Relaxed surfaces of CuCd2InS4 (I-42m)

Miller indices refer to the conventional cell with roughly a = 5.6 Å, c = 11.4 Å. A slab's termination, or an adsorbate's site, needn't be the most stable one. Unless it was free, the lattice is the bulk crystal's, which may come from another functional.

A (110) slab (6 Cd, 3 Cu, 3 In and 12 S atoms), relaxed in PBEsol with the first 8 atoms held:
24
Lattice="6.964 0 0 -2.4126 6.5328 0 0 0 24.4536" pbc="T T F"
S 3.358 2.513 11.171
Cd 3.482 0 11.292
Cd -1.206 3.266 11.292
S -1.331 5.779 11.413
Cu 0 0 13.283
S -0.013 2.288 13.283
In 2.276 3.266 13.283
S 2.401 5.753 13.283
S 3.224 2.606 7.132
S -1.362 5.801 7.237
Cd 3.233 0.3 7.792
Cd 5.39 3.396 7.792
Cu 2.413 3.171 9.161
In 6.932 0.023 9.312
S 0.168 2.502 9.302
S 2.262 5.509 9.302
S -1.263 5.732 15.078
S 3.418 2.471 15.345
Cd -1.131 3.241 15.376
Cd 1.119 6.471 15.376
Cu 1.965 3.483 16.716
In 6.68 0.198 16.792
S 0.118 2.5 17.425
S 2.247 5.556 17.425

A (101) slab (12 Cd, 6 Cu, 6 In and 24 S atoms), relaxed in PBEsol:
48
Lattice="5.63 0 0 0 12.7395 0 0 0 29.5311" pbc="T T F"
S 1.073 4.459 7.519
S 4.145 10.915 7.652
Cu 0.02 12.284 8.218
Cd 2.605 3.144 8.726
S 4.135 7.005 8.872
Cd 5.347 9.117 8.856
S 1.567 0.748 9.022
In 0.053 5.209 9.559
In 2.91 11.518 9.719
S 4.224 3.343 10.518
S 1.444 9.66 10.522
Cd 0.028 1.321 10.968
Cd 2.891 7.599 10.953
S 1.49 5.629 11.586
S 4.372 12.017 11.668
Cu 2.84 3.897 12.25
Cu 0.055 10.233 12.251
S 1.515 2.125 12.847
S 4.337 8.478 12.833
Cd 2.836 0.087 13.505
Cd 0.034 6.43 13.469
S 4.153 4.49 14.029
S 1.365 10.849 14.02
In 0.03 2.655 14.772
In 2.845 8.99 14.759
S 4.18 0.796 15.511
S 1.338 7.155 15.502
Cd 0.021 11.558 16.027
Cd 2.849 5.215 16.062
S 1.522 3.167 16.698
S 4.33 9.52 16.684
Cu 2.87 1.412 17.28
Cu 0.025 7.748 17.281
S 4.305 6.016 17.945
S 1.557 12.368 17.863
Cd 0.076 4.046 18.578
Cd 2.843 10.324 18.563
S 4.259 1.986 19.009
S 1.409 8.303 19.014
In 0.095 0.127 19.812
In 2.868 6.436 19.972
S 4.382 10.897 20.509
Cd 2.532 2.528 20.675
S 1.32 4.64 20.659
Cd 5.42 8.501 20.805
Cu 2.835 12.1 21.313
S 1.33 0.73 21.879
S 3.888 7.187 22.013

A (102) slab (12 Cd, 6 Cu, 6 In and 24 S atoms), relaxed in PBEsol:
48
Lattice="5.63 0 0 0 16.0432 0 0 0 24.682" pbc="T T F"
S 1.499 11.843 7.048
S 1.469 3.92 7.204
S 1.358 8.107 7.224
S 1.262 15.984 7.155
Cd 2.533 13.914 7.708
Cu 2.381 9.987 7.827
In 2.483 1.832 7.926
Cd 2.526 6.078 7.862
Cd 0.117 11.983 9.084
S 4.135 10.039 9.216
Cu 0.213 16.004 9.173
Cd 0.031 4.022 9.291
In 0.066 8.123 9.307
S 4.419 14.178 9.321
S 4.429 1.808 9.391
S 4.266 6.059 9.588
S 1.472 0.01 11.111
S 1.557 4.15 11.338
S 1.539 7.908 11.329
In 2.932 14.009 11.317
Cu 2.862 6.04 11.41
Cd 2.824 10.082 11.368
S 1.33 12.115 11.379
Cd 2.937 2.047 11.477
Cd 0.122 0.048 13.205
S 4.145 6.022 13.303
Cd 0.009 8.055 13.314
Cu 0.047 12.098 13.272
S 4.372 13.988 13.344
In 0.117 4.129 13.365
S 4.354 10.23 13.352
S 4.287 2.084 13.571
S 1.451 12.079 15.094
S 1.614 0.286 15.291
S 1.604 3.96 15.361
In 2.881 10.015 15.375
Cd 2.846 14.116 15.391
Cu 3.028 2.134 15.509
S 1.32 8.099 15.466
Cd 2.932 6.155 15.598
In 5.298 0.263 16.756
Cd 5.341 12.06 16.82
Cu 5.196 8.151 16.855
Cd 5.348 4.223 16.974
S 4.077 2.153 17.527
S 4.173 10.031 17.458
S 4.284 14.217 17.478
S 4.314 6.294 17.634

A (111) slab (12 Cd, 6 Cu, 6 In and 24 S atoms), relaxed in PBEsol with the first 20 atoms held:
48
Lattice="7.962 0 0 -3.981 12.1015 0 0 0 25.1522" pbc="T T F"
Cd 1.99 2.043 10.443
Cd 5.971 2.043 10.443
S -1.869 9.547 10.949
S 1.869 9.547 10.949
Cu 0 10.792 11.383
In 3.981 10.792 11.383
S 3.981 6.026 11.703
S 0 5.947 11.931
Cd -1.99 7.439 12.323
Cd 1.99 7.439 12.323
S 1.869 2.841 12.829
S 6.093 2.841 12.829
Cu 0 4.086 13.263
In 3.981 4.086 13.263
S 0 11.422 13.582
S 3.981 11.343 13.811
Cd 1.99 0.734 14.203
Cd 5.971 0.734 14.203
S -2.112 8.237 14.709
S 2.112 8.237 14.709
S -2.124 10.723 7.115
S 2.124 10.723 7.115
S 0 7.28 8.021
In 0 11.418 8.008
Cu 3.981 11.446 8.042
S 3.981 7.098 8.24
Cd -2.058 8.59 8.507
Cd 2.058 8.59 8.507
S 2.111 4.071 9.026
S 5.851 4.071 9.026
In 0 5.288 9.445
Cu 3.981 5.273 9.483
S 0 0.625 9.866
S 3.981 0.557 10.139
In 0 9.476 15.127
Cu 3.981 9.575 15.3
S 0 4.485 15.544
Cd -1.913 5.969 15.56
Cd 1.913 5.969 15.56
S 3.981 4.576 15.755
Cu 3.981 2.427 16.435
S 2.025 1.468 16.641
S 5.937 1.468 16.641
Cd -2.09 11.235 17.369
Cd 2.09 11.235 17.369
S 0 9.899 17.542
S 3.981 9.754 17.558
In 0 2.859 17.708
